Relaxed crystal structures

ThCu2 (P6/mmm), relaxed in PBE:
{"group": "P6/mmm", "cell": {"a": 4.397, "c": 3.494}, "sites": [["Th", "1a", 0, 0, 0], ["Cu", "2d", "1/3", "2/3", 0.5]]}

La (P6/mmm), relaxed in PBE:
{"group": "P6/mmm", "cell": {"a": 5.948, "c": 3.627}, "sites": [["La", "1a", 0, 0, 0], ["La", "2d", "1/3", "2/3", 0.5]]}

La2Ac (P6/mmm), relaxed in PBE:
{"group": "P6/mmm", "cell": {"a": 6.024, "c": 3.772}, "sites": [["Ac", "1a", 0, 0, 0], ["La", "2d", "1/3", "2/3", 0.5]]}

RaIr2 (P6/mmm), relaxed in PBE:
{"group": "P6/mmm", "cell": {"a": 4.28, "c": 5.163}, "sites": [["Ra", "1a", 0, 0, 0], ["Ir", "2d", "1/3", "2/3", 0.5]]}
